Relaxed structures from a DFT study of Ru substituting for Al at the asymmetric 35.4° grain boundary (1 -4 1)/(-11 -4 5) (Σ27) in CsCl-type RuAl

They can include metastable forms and reference structures, such as a clean host or a free molecule. Learned potentials proposed many of the starting structures, and made any amorphous part.

A form of the boundary (Al127Ru135), relaxed in r2SCAN:
262
Lattice="9.8936 0 0.0087 -4.4971 11.4477 0.0033 -2.2361 0.3669 31.2404" pbc="T T T"
Al 0 0 0
Ru -1.363 7.638 0.03
Al 3.585 7.648 0.031
Al -0.882 2.727 0.667
Ru 4.068 2.748 0.671
Al 0.897 6.58 0.696
Ru 5.844 6.586 0.728
Ru -2.254 10.394 0.731
Al 2.693 10.395 0.717
Ru 1.356 1.677 1.376
Al 6.31 1.668 1.382
Al -1.798 5.517 1.399
Ru 3.137 5.518 1.408
Al -0.014 9.344 1.43
Ru 4.931 9.329 1.464
Al 3.618 0.634 2.094
Ru 8.545 0.609 2.125
Ru 0.464 4.452 2.062
Al 5.405 4.457 2.086
Ru 2.242 8.288 2.146
Al -2.714 8.31 2.158
Al 2.728 3.338 2.742
Ru 7.653 3.38 2.754
Ru -0.445 7.229 2.811
Al -3.619 10.991 2.845
Ru 1.354 10.995 2.841
Al 4.471 7.233 2.853
Al 0.02 2.293 3.446
Ru 4.985 2.318 3.482
Al 1.779 6.223 3.53
Ru 6.743 6.201 3.516
Ru -1.336 9.99 3.566
Al 3.573 9.968 3.619
Al -0.934 5.114 4.129
Ru 2.257 1.205 4.193
Al 7.182 1.194 4.207
Ru 4 5.087 4.155
Al 0.892 8.911 4.288
Ru 5.802 8.887 4.366
Ru 1.361 4.06 4.755
Al 6.299 4.128 4.804
Al 4.536 0.195 4.926
Al -1.788 7.966 4.87
Ru 9.438 0.194 5.01
Ru 3.105 7.872 5.032
Al 3.568 2.908 5.466
Ru -1.402 2.975 5.458
Al 5.244 6.712 5.581
Ru 0.324 6.777 5.665
Al -2.75 10.526 5.672
Ru 2.154 10.567 5.904
Al 0.901 2.001 6.118
Ru 5.841 2.004 6.254
Al 2.667 5.741 6.312
Ru -2.191 6.078 6.413
Al 4.479 9.559 6.497
Ru -0.395 9.559 6.591
Al 0.019 4.566 6.698
Al 8.047 0.915 6.935
Ru 4.899 4.599 6.871
Ru 3.107 0.663 7.007
Al 1.712 8.132 7.111
Ru -3.314 8.12 7.229
Al 7.314 3.956 7.356
Ru 2.255 3.6 7.511
Ru 4.033 7.461 8.149
Ru 5.616 0.365 8.225
Ru 0.695 0.563 8.164
Al 4.336 2.571 8.203
Ru -0.597 2.698 8.237
Al -0.941 7.646 8.362
Ru 2.664 9.945 8.444
Ru -2.327 9.962 8.387
Ru 0.305 5.517 8.891
Al 5.303 5.367 9.079
Ru 6.493 3 9.276
Ru 4.837 10.215 9.439
Ru 2.879 0.993 9.507
Al 7.919 0.95 9.586
Al 1.455 3.152 9.614
Al -0.155 10.223 9.635
Ru 1.267 8.09 9.669
Al -3.773 8 9.824
Ru -2.291 5.838 9.873
Al 2.549 5.844 9.998
Ru 3.824 3.649 10.383
Al -1.105 3.676 10.466
Ru 0.241 1.368 10.679
Al 5.184 1.433 10.701
Ru 2.049 10.704 10.824
Ru -1.511 8.547 10.877
Al 3.43 8.506 10.928
Al -2.852 10.711 10.892
Ru 4.752 6.371 11.205
Al -0.201 6.399 11.283
Al 6.128 4.203 11.511
Ru 1.137 4.251 11.648
Ru 7.446 1.96 11.83
Al 2.492 1.998 11.883
Ru -0.634 11.223 11.998
Al 4.29 11.194 12.031
Ru -4.251 9.037 12.126
Al 0.683 9.014 12.169
Al -2.872 6.864 12.331
Ru 2.063 6.87 12.375
Ru -1.561 4.698 12.704
Al 3.423 4.697 12.699
Al -0.208 2.505 12.995
Ru 4.754 2.512 12.959
Ru 1.137 0.288 13.207
Al 6.081 0.301 13.224
Al -2.016 9.52 13.328
Ru 2.925 9.54 13.338
Ru -0.671 7.378 13.595
Al 4.29 7.366 13.585
Ru 5.661 5.209 13.838
Al 0.678 5.22 13.918
Al 6.99 3.01 14.146
Ru 2.044 3.015 14.151
Al 3.402 0.803 14.343
Ru 8.343 0.796 14.369
Al -4.714 10.015 14.525
Ru 0.221 10.029 14.551
Ru -3.354 7.843 14.747
Al 1.593 7.837 14.746
Al -2 5.673 15.049
Ru 2.948 5.667 15.016
Ru -0.653 3.489 15.303
Al 4.319 3.508 15.283
Al 0.708 1.307 15.543
Ru 5.64 1.305 15.537
Ru -2.452 10.53 15.705
Al 2.479 10.527 15.699
Ru 3.841 8.345 15.939
Al -1.131 8.326 15.959
Ru 0.24 6.167 16.226
Al 5.188 6.162 16.193
Al 1.595 3.997 16.496
Ru 6.542 3.991 16.495
Ru 2.967 1.805 16.691
Al 7.902 1.819 16.718
Ru -5.155 11.038 16.873
Al -0.214 11.031 16.899
Al -3.802 8.825 17.096
Ru 1.144 8.82 17.091
Al 2.51 6.615 17.324
Ru -2.473 6.626 17.404
Ru 3.859 4.457 17.647
Al -1.102 4.468 17.657
Ru 0.263 2.295 17.905
Al 5.204 2.314 17.914
Al -2.893 11.533 18.018
Ru 2.051 11.547 18.035
Al 3.396 9.329 18.247
Ru -1.566 9.323 18.283
Al -0.235 7.138 18.543
Ru 4.749 7.136 18.538
Ru 1.125 4.964 18.867
Al 6.06 4.97 18.911
Al 2.505 2.82 19.073
Ru 7.439 2.797 19.117
Al -1.102 0.641 19.211
Ru 3.822 0.611 19.244
Al 0.696 9.836 19.359
Ru -4.258 9.875 19.413
Ru 2.051 7.584 19.594
Al -2.94 7.631 19.731
Al 3.389 5.436 19.959
Ru -1.564 5.463 20.037
Al -0.242 3.329 20.314
Ru 1.139 1.13 20.418
Al 6.04 1.124 20.351
Ru 4.699 3.288 20.365
Al -1.996 10.401 20.541
Ru 2.947 10.466 20.563
Al 4.293 8.159 20.776
Ru -0.636 8.186 20.859
Al 0.639 5.99 21.244
Al -2.933 3.835 21.41
Ru 5.479 5.997 21.369
Al 3.343 1.611 21.608
Ru 1.921 3.744 21.573
Al 1.733 8.683 21.628
Ru 0.309 10.842 21.735
Al -4.731 10.884 21.656
Ru -1.65 1.62 21.803
Ru -3.306 8.835 21.966
Al -2.115 6.467 22.163
Ru 2.883 6.318 22.351
Ru 0.524 1.89 22.798
Ru 5.515 1.872 22.855
Al 4.129 4.189 22.88
Ru 3.785 9.137 23.005
Al -1.148 9.263 23.039
Ru -2.428 11.469 23.017
Ru -0.845 4.373 23.093
Ru 2.493 11.271 23.078
Ru 0.933 8.235 23.731
Al -4.126 7.879 23.886
Ru 6.502 3.715 24.013
Al 1.476 3.703 24.132
Ru 0.081 11.172 24.235
Al -4.86 10.919 24.307
Ru -1.711 7.236 24.371
Al 3.169 7.268 24.544
Al -1.291 2.275 24.745
Ru 3.583 2.276 24.651
Ru 5.379 5.756 24.829
Al 0.521 6.094 24.93
Ru -2.653 9.831 24.988
Al 2.287 9.833 25.124
Ru 1.034 1.267 25.338
Al 5.938 1.309 25.57
Ru 2.864 5.057 25.577
Al -2.056 5.122 25.661
Al -0.38 8.926 25.777
Ru 4.589 8.859 25.784
Ru 0.083 3.962 26.21
Ru -6.25 11.641 26.233
Al -1.348 11.64 26.316
Al 4.976 3.869 26.372
Al -3.111 7.706 26.438
Ru 1.827 7.775 26.488
Ru -2.614 2.948 26.877
Al 2.296 2.924 26.954
Al -3.994 10.641 27.035
Ru 0.931 10.63 27.05
Ru -0.812 6.747 27.087
Al 4.122 6.72 27.114
Al -0.385 1.867 27.623
Ru 4.524 1.845 27.676
Ru -3.555 5.633 27.726
Al 1.409 5.612 27.712
Ru -1.797 9.516 27.76
Al 3.168 9.541 27.796
Ru 1.834 0.84 28.401
Al 6.807 0.843 28.397
Al -1.283 4.602 28.389
Ru 3.632 4.605 28.431
Ru -4.465 8.455 28.488
Al 0.46 8.497 28.5
Ru 0.946 3.546 29.096
Al 5.902 3.525 29.084
Ru -5.357 11.225 29.117
Al -0.43 11.2 29.148
Al -2.217 7.377 29.157
Ru 2.724 7.383 29.18
Ru -1.743 2.505 29.778
Al 3.202 2.491 29.812
Ru 0.051 6.316 29.834
Al 4.986 6.317 29.843
Al -3.122 10.166 29.861
Ru 1.832 10.158 29.867
Al 0.495 1.44 30.525
Ru 5.442 1.441 30.512
Ru -2.656 5.249 30.514
Al 2.291 5.254 30.546
Ru -0.88 9.086 30.571
Al 4.07 9.107 30.575
Ru 2.711 0.367 31.24
Al -0.397 4.187 31.211
Ru 4.551 4.196 31.213

A form of the boundary (Al127Ru135), relaxed in r2SCAN:
262
Lattice="9.8936 0 -0.0031 -4.4971 11.4477 0.0014 -3.4237 3.5478 31.4014" pbc="T T T"
Al 0 0 0
Ru 4.947 0 0
Ru -1.366 7.629 0.019
Al 3.582 7.648 0.02
Al -0.879 2.74 0.676
Ru 4.068 2.753 0.689
Al 0.886 6.586 0.722
Ru 5.839 6.573 0.713
Ru -2.261 10.39 0.726
Al 2.696 10.386 0.702
Ru 1.362 1.683 1.396
Al 6.32 1.675 1.382
Al -1.794 5.531 1.418
Ru 3.148 5.52 1.403
Al -0.017 9.322 1.417
Ru 4.939 9.33 1.434
Al 3.608 0.62 2.105
Ru 8.561 0.617 2.103
Ru 0.463 4.453 2.088
Al 5.414 4.457 2.091
Al -2.716 8.273 2.135
Ru 2.231 8.275 2.143
Al 2.728 3.378 2.768
Ru 7.681 3.386 2.763
Al 4.479 7.23 2.836
Al -3.609 11.021 2.848
Ru 1.361 10.986 2.821
Ru -0.456 7.225 2.864
Al 0.017 2.3 3.482
Ru 4.99 2.309 3.476
Al 1.765 6.174 3.545
Ru 6.748 6.18 3.549
Ru -1.359 9.941 3.537
Al 3.594 9.97 3.544
Al 7.209 1.23 4.15
Ru 2.255 1.261 4.215
Al -0.907 5.108 4.192
Ru 4.06 5.108 4.188
Al 0.848 8.927 4.313
Ru 5.802 8.916 4.271
Ru 1.364 4.013 4.835
Al 6.326 4.037 4.776
Al -0.003 11.637 4.842
Al -1.875 7.891 4.991
Ru 3.062 7.882 4.963
Ru 4.92 11.67 5.007
Al 3.65 2.957 5.463
Ru -1.433 2.932 5.567
Al -2.723 10.598 5.562
Al 5.322 6.869 5.658
Ru 2.214 10.675 5.731
Ru 0.328 6.832 5.778
Al 2.659 5.74 6.208
Al 0.872 1.914 6.295
Ru 5.898 1.889 6.329
Ru -2.357 5.741 6.432
Al 4.347 9.542 6.361
Ru -0.527 9.648 6.482
Al -0.014 4.54 6.7
Ru 5.111 4.61 6.863
Ru 3.188 0.905 6.984
Al 1.757 8.603 7.088
Al 8.278 0.882 7.167
Ru -3.41 8.591 7.238
Ru 2.379 3.565 7.538
Ru 7.237 3.587 7.819
Ru 3.87 7.361 7.773
Al -1.312 7.667 7.79
Ru -3.881 11.043 7.835
Ru 0.847 11.293 7.828
Ru 4.605 2.534 8.408
Ru -0.717 5.555 8.694
Ru 3.265 10.316 8.747
Al 4.058 5.182 8.864
Ru 6.487 6.164 8.872
Al 0.387 3.354 9.001
Al -1.306 10.471 9.035
Ru 1.996 1.409 9.105
Al 6.736 1.383 9.216
Ru 0.433 8.448 9.25
Al 5.092 8.488 9.472
Al 1.548 6.119 9.696
Ru -0.862 1.56 10
Ru 2.684 3.8 10.216
Al -2.132 3.933 10.161
Ru -2.539 8.74 10.337
Al -3.953 10.977 10.433
Ru 0.971 10.982 10.401
Al 4.101 1.643 10.551
Al 2.431 8.785 10.672
Ru 3.786 6.598 10.804
Al -1.236 6.639 10.866
Ru 0.125 4.433 11.206
Al 5.018 4.386 11.239
Ru 6.366 2.227 11.443
Al 1.355 2.135 11.517
Ru -1.727 11.392 11.56
Al 3.219 11.445 11.557
Al -0.343 9.249 11.733
Ru 4.615 9.291 11.753
Ru 1.023 7.11 11.993
Al 5.983 7.127 11.968
Ru -2.626 4.937 12.33
Al 2.369 4.992 12.41
Al -1.247 2.698 12.524
Ru 3.659 2.737 12.681
Ru -4.458 11.931 12.764
Al 0.516 11.944 12.822
Al -3.058 9.747 12.929
Ru 1.892 9.788 12.967
Ru -1.714 7.606 13.159
Al 3.238 7.605 13.205
Al -0.347 5.453 13.492
Ru 4.615 5.455 13.499
Ru 0.982 3.229 13.762
Al 5.931 3.247 13.778
Al -2.194 12.422 13.93
Ru 2.775 12.483 13.939
Ru -0.83 10.252 14.135
Al 4.099 10.266 14.169
Al 0.533 8.093 14.347
Ru 5.479 8.096 14.363
Al -3.047 5.945 14.68
Ru 1.882 5.944 14.689
Ru -1.698 3.734 14.879
Al 3.243 3.78 14.95
Al -4.88 12.962 15.12
Ru 0.063 12.979 15.136
Ru -3.535 10.755 15.308
Al 1.426 10.765 15.311
Al -2.183 8.571 15.551
Ru 2.767 8.574 15.577
Ru -0.804 6.421 15.824
Al 4.146 6.424 15.849
Al 0.537 4.231 16.089
Ru 5.498 4.24 16.092
Ru 1.9 2.016 16.265
Al 6.843 2.034 16.28
Al -1.28 11.215 16.45
Ru 3.661 11.261 16.522
Ru 0.081 9.052 16.712
Al 5.01 9.051 16.72
Ru -3.516 6.899 17.037
Al 1.43 6.902 17.053
Al -2.136 4.73 17.231
Ru 2.793 4.744 17.266
Ru -0.812 2.512 17.461
Al 4.157 2.573 17.47
Al -3.968 11.748 17.623
Ru 0.981 11.767 17.639
Ru -2.651 9.541 17.902
Al 2.31 9.542 17.908
Al -1.275 7.391 18.195
Ru 3.677 7.389 18.242
Ru 0.071 5.207 18.433
Al 5.021 5.249 18.472
Al 1.447 3.051 18.578
Ru 6.421 3.064 18.637
Ru -1.696 12.259 18.72
Al 3.21 12.298 18.877
Al -0.406 10.004 18.99
Ru 4.589 10.059 19.07
Al -4.02 7.869 19.432
Ru 0.94 7.885 19.408
Ru -2.652 5.704 19.647
Al 2.306 5.747 19.668
Al -1.256 3.551 19.844
Ru 3.69 3.604 19.84
Al 0.608 12.861 19.884
Ru -4.403 12.768 19.957
Al -3.055 10.609 20.161
Ru 1.838 10.563 20.194
Al 3.199 8.356 20.535
Ru -1.823 8.398 20.596
Al -0.468 6.21 20.729
Al -2.138 13.352 20.849
Ru 0.992 4.014 20.999
Al 5.916 4.018 20.967
Ru 4.502 6.255 21.063
Al 4.095 11.062 21.239
Ru -0.721 11.196 21.184
Ru 2.825 13.436 21.4
Al 0.415 8.876 21.705
Al -3.129 6.508 21.928
Ru 1.531 6.548 22.15
Al -4.773 13.612 22.185
Ru -0.033 13.587 22.295
Al 3.269 4.524 22.365
Al 1.576 11.641 22.399
Ru -4.524 8.831 22.528
Al -2.095 9.814 22.536
Ru -1.302 4.679 22.654
Ru 2.68 9.44 22.706
Ru -2.642 12.461 22.993
Ru 1.116 3.702 23.573
Ru 5.844 3.953 23.565
Al 3.275 7.328 23.611
Ru -1.907 7.634 23.627
Ru -5.274 11.408 23.581
Ru -0.416 11.43 23.862
Ru 5.373 6.405 24.162
Al -6.315 14.113 24.233
Al 0.206 6.392 24.312
Ru -1.225 14.09 24.416
Ru -3.148 10.385 24.537
Al 1.977 10.456 24.7
Ru 2.49 5.347 24.918
Al -2.384 5.453 25.04
Ru 4.32 9.254 24.968
Ru -3.935 13.107 25.072
Al 1.091 13.082 25.106
Al -0.696 9.255 25.192
Ru 1.635 8.163 25.623
Ru -0.251 4.32 25.67
Al -3.359 8.127 25.742
Al 4.686 4.397 25.839
Ru 3.396 12.064 25.833
Al -1.687 12.038 25.937
Ru -2.957 3.326 26.393
Ru -1.099 7.114 26.438
Al 3.838 7.104 26.409
Al 1.966 3.358 26.558
Al -4.363 10.959 26.624
Ru 0.599 10.982 26.565
Ru -3.839 6.079 27.129
Al 1.115 6.069 27.088
Ru -2.097 9.888 27.212
Al 2.87 9.887 27.208
Ru -0.292 13.734 27.185
Al -5.246 13.765 27.251
Al -1.631 5.025 27.856
Ru 3.322 5.054 27.863
Ru -4.785 8.815 27.851
Al 0.198 8.822 27.855
Ru -3.027 12.687 27.924
Al 1.946 12.696 27.919
Ru 2.419 7.77 28.537
Ru 0.602 4.009 28.58
Al 5.572 3.974 28.552
Al -2.516 7.765 28.565
Ru -5.718 11.61 28.638
Al -0.765 11.617 28.633
Ru -0.268 6.721 29.257
Al 4.679 6.722 29.265
Al -3.451 10.538 29.309
Ru 1.5 10.542 29.312
Ru -6.598 14.378 29.297
Al -1.645 14.375 29.296
Ru -2.976 5.666 29.966
Al 1.98 5.673 29.983
Ru -1.185 9.476 29.997
Al 3.757 9.465 29.982
Al -4.357 13.321 30.019
Ru 0.601 13.312 30.004
Al -0.732 4.609 30.698
Ru 4.224 4.605 30.675
Ru -3.876 8.422 30.687
Al 1.077 8.409 30.678
Ru -2.105 12.243 30.711
Al 2.842 12.255 30.724
Al -1.619 7.347 31.38
Ru 3.329 7.366 31.381

A form of the boundary (Al129Ru137), relaxed in r2SCAN:
266
Lattice="9.8936 0 -0.0001 -4.4971 11.4477 -0.004 -4.8465 3.4171 31.6965" pbc="T T T"
Al 0 0 0
Ru 4.947 0 0
Ru 6.755 3.809 -0.003
Ru -1.359 7.628 0.004
Al 3.588 7.658 0.015
Al -0.893 2.728 0.696
Ru 4.062 2.746 0.703
Al 0.9 6.58 0.706
Ru 5.844 6.576 0.699
Ru -2.259 10.398 0.715
Al 2.698 10.394 0.709
Ru 1.355 1.686 1.419
Al 6.31 1.681 1.402
Al -1.798 5.501 1.404
Ru 3.167 5.509 1.384
Al -0.002 9.35 1.409
Ru 4.94 9.346 1.431
Al 3.595 0.632 2.117
Ru 8.543 0.627 2.147
Ru 0.457 4.428 2.077
Al 5.415 4.425 2.094
Al -2.712 8.286 2.117
Ru 2.24 8.286 2.121
Al 2.716 3.384 2.79
Ru 7.657 3.352 2.82
Ru -0.445 7.224 2.781
Al 4.502 7.23 2.806
Ru 1.355 11.038 2.839
Al -3.611 11.055 2.859
Al 1.821 6.108 3.445
Al -0.008 2.294 3.529
Ru 4.954 2.284 3.53
Ru 6.748 6.145 3.486
Ru -1.349 9.982 3.518
Al 3.578 10.003 3.574
Al -0.885 5.048 4.136
Ru 4.077 5.077 4.18
Al 0.885 8.992 4.249
Ru 5.838 8.971 4.247
Ru 2.262 1.29 4.262
Al 7.184 1.261 4.291
Al 6.28 3.94 4.867
Ru 1.345 3.964 4.884
Al -1.85 7.883 4.853
Ru 3.101 7.866 4.873
Al -0.016 11.645 4.973
Ru -4.989 11.675 5.087
Ru 0.442 6.816 5.452
Al 5.388 6.891 5.517
Al 3.629 2.944 5.59
Al -2.691 10.722 5.584
Ru -1.403 2.961 5.735
Ru 2.202 10.661 5.775
Al 2.665 5.697 6.14
Ru -2.293 5.676 6.172
Al 4.344 9.499 6.317
Al 0.873 1.865 6.369
Ru -0.582 9.535 6.377
Ru 5.759 1.89 6.572
Al -0.01 4.749 6.803
Ru 4.975 4.721 6.897
Al 1.756 8.486 7.019
Ru -3.099 8.86 7.174
Ru 3.248 0.895 7.294
Al 8.109 0.928 7.25
Al -0.865 7.328 7.399
Ru 3.994 7.369 7.601
Ru 2.25 3.484 7.676
Ru 7.089 3.646 7.82
Al 0.78 10.864 7.847
Ru -4.174 10.94 7.945
Al -3.495 6.681 8.023
Ru 1.377 6.288 8.189
Ru 4.675 3.121 8.855
Ru -0.083 3.424 8.898
Al 3.512 5.333 8.883
Ru -1.461 5.501 8.926
Ru 3.091 10.382 8.889
Ru 1.343 1.37 9.079
Al -1.829 10.49 9.072
Al 6.262 1.27 9.265
Ru -0.707 8.307 9.586
Al 4.472 8.303 9.729
Ru 5.613 5.874 10.015
Ru -1.39 1.662 10.131
Ru 2.031 3.839 10.213
Al 7.027 3.788 10.308
Al 0.586 6.039 10.311
Al 3.468 1.62 10.417
Ru 0.339 10.907 10.38
Al -4.668 10.883 10.526
Ru -3.155 8.698 10.596
Al 1.644 8.717 10.641
Ru 2.977 6.528 11.011
Al -1.986 6.502 11.165
Ru -0.613 4.245 11.369
Al 4.332 4.251 11.384
Ru 5.695 2.095 11.534
Al 0.744 2.106 11.576
Ru -2.408 11.393 11.599
Al 2.555 11.378 11.62
Ru 3.866 9.232 11.891
Al -1.058 9.273 11.977
Al 5.253 7.069 12.218
Ru 0.267 7.122 12.334
Ru 6.588 4.813 12.54
Al 1.641 4.868 12.552
Al -1.967 2.588 12.702
Ru 2.971 2.632 12.708
Ru -5.129 11.886 12.85
Al -0.183 11.874 12.879
Al -3.76 9.71 13.043
Ru 1.202 9.73 13.072
Al 2.558 7.538 13.369
Ru -2.426 7.554 13.396
Ru 3.89 5.356 13.634
Al -1.076 5.364 13.693
Ru 0.268 3.148 13.896
Al 5.212 3.138 13.904
Al -2.891 12.379 14.046
Ru 2.073 12.393 14.073
Ru -1.543 10.232 14.293
Al 3.425 10.218 14.288
Ru 4.783 8.05 14.531
Al -0.187 8.062 14.603
Ru 1.176 5.847 14.814
Al -3.773 5.851 14.832
Al 2.541 3.665 15.043
Ru -2.417 3.634 15.056
Al -5.562 12.887 15.256
Ru -0.646 12.894 15.263
Al 0.721 10.695 15.448
Ru -4.22 10.702 15.455
Al -2.883 8.516 15.735
Ru 2.085 8.523 15.7
Ru -1.536 6.33 15.998
Al 3.432 6.338 15.962
Ru 4.77 4.152 16.243
Al -0.172 4.158 16.25
Ru 1.196 1.96 16.435
Al 6.112 1.966 16.442
Ru 2.967 11.22 16.642
Al -1.991 11.189 16.655
Ru -0.626 9.007 16.884
Al 4.323 9.003 16.866
Al 0.737 6.791 17.095
Ru -4.233 6.804 17.166
Al -2.876 4.636 17.41
Ru 2.093 4.622 17.404
Ru -1.523 2.461 17.625
Al 3.441 2.474 17.652
Al -4.662 11.716 17.794
Ru 0.282 11.706 17.801
Al 1.626 9.489 18.005
Ru -3.34 9.498 18.063
Al -2.008 7.315 18.328
Ru 2.976 7.299 18.302
Ru -0.652 5.124 18.626
Al 4.31 5.144 18.655
Al 0.733 2.979 18.819
Ru 5.679 2.968 18.847
Ru -2.421 12.222 18.989
Al 2.517 12.265 18.996
Al -1.091 9.985 19.146
Ru -6.038 10.04 19.158
Ru 0.283 7.732 19.364
Al -4.704 7.784 19.48
Al 1.608 5.581 19.721
Ru -3.316 5.622 19.807
Al -2.005 3.476 20.077
Ru 2.958 3.461 20.098
Al -0.195 12.748 20.121
Ru -5.145 12.758 20.164
Al -3.782 10.602 20.313
Ru 1.163 10.609 20.328
Al 2.536 8.351 20.532
Ru -2.427 8.326 20.687
Al -1.094 6.137 21.057
Ru 3.705 6.156 21.101
Al 5.218 3.971 21.172
Ru 0.211 3.946 21.318
Al -2.919 13.234 21.28
Al -0.036 8.815 21.386
Al -6.478 11.066 21.39
Ru -1.481 11.015 21.485
Ru 1.94 13.192 21.567
Ru -5.064 8.979 21.683
Al -3.922 6.551 21.969
Ru 1.257 6.546 22.112
Al -5.712 13.584 22.433
Al 2.379 4.363 22.625
Ru -0.793 13.484 22.619
Ru -2.541 4.472 22.808
Ru 2.01 9.353 22.772
Al -2.963 9.521 22.815
Ru 0.633 11.43 22.8
Ru -4.125 11.733 22.842
Ru -0.827 8.566 23.508
Al 4.045 8.172 23.675
Ru 4.724 3.914 23.752
Al -0.231 3.99 23.851
Ru -6.539 11.207 23.878
Ru -1.7 11.37 24.021
Ru -3.444 7.485 24.097
Al 1.415 7.525 24.298
Al -7.559 13.925 24.447
Ru -2.698 13.959 24.404
Ru 3.648 5.993 24.524
Al -1.206 6.367 24.679
Ru -4.426 10.133 24.801
Al 0.56 10.104 24.895
Ru -5.21 12.963 25.125
Ru 1.132 5.319 25.321
Al -0.323 12.988 25.328
Al -3.794 5.355 25.381
Ru 2.843 9.178 25.526
Al -2.115 9.156 25.558
Ru -1.652 4.193 25.923
Ru 1.953 11.893 25.963
Al 3.241 4.132 26.113
Al -3.079 11.909 26.108
Al -4.838 7.962 26.181
Ru 0.108 8.037 26.245
Ru 5.539 3.179 26.611
Al 0.566 3.209 26.725
Ru -2.552 6.988 26.825
Al 2.399 6.971 26.845
Al -5.731 10.913 26.831
Ru -0.795 10.889 26.814
Al -0.335 5.862 27.449
Al -6.634 13.593 27.406
Ru -1.712 13.564 27.436
Ru -5.288 5.883 27.451
Ru -3.527 9.777 27.517
Al 1.435 9.805 27.562
Al -3.028 4.851 28.124
Ru 1.899 4.871 28.18
Ru -6.198 8.708 28.211
Ru -4.405 12.569 28.168
Al 0.557 12.56 28.168
Al -1.271 8.745 28.252
Al 4.161 3.799 28.839
Ru -0.805 3.816 28.859
Al -3.952 7.623 28.892
Ru 0.994 7.63 28.917
Ru -7.107 11.502 28.878
Al -2.166 11.47 28.908
Ru -1.69 6.568 29.577
Al 3.262 6.567 29.581
Al -4.865 10.428 29.603
Ru 0.092 10.425 29.62
Ru -7.993 14.227 29.551
Al -3.046 14.222 29.581
Ru -4.391 5.507 30.267
Al 0.552 5.504 30.289
Ru -2.617 9.345 30.314
Al 2.348 9.353 30.294
Al -5.761 13.172 30.296
Ru -0.805 13.167 30.279
Al -2.148 4.459 30.989
Ru 2.808 4.456 30.983
Ru -5.294 8.278 30.998
Al -0.35 8.274 30.992
Ru -3.512 12.108 30.995
Al 1.443 12.125 31.002
Al -3.038 7.195 31.683
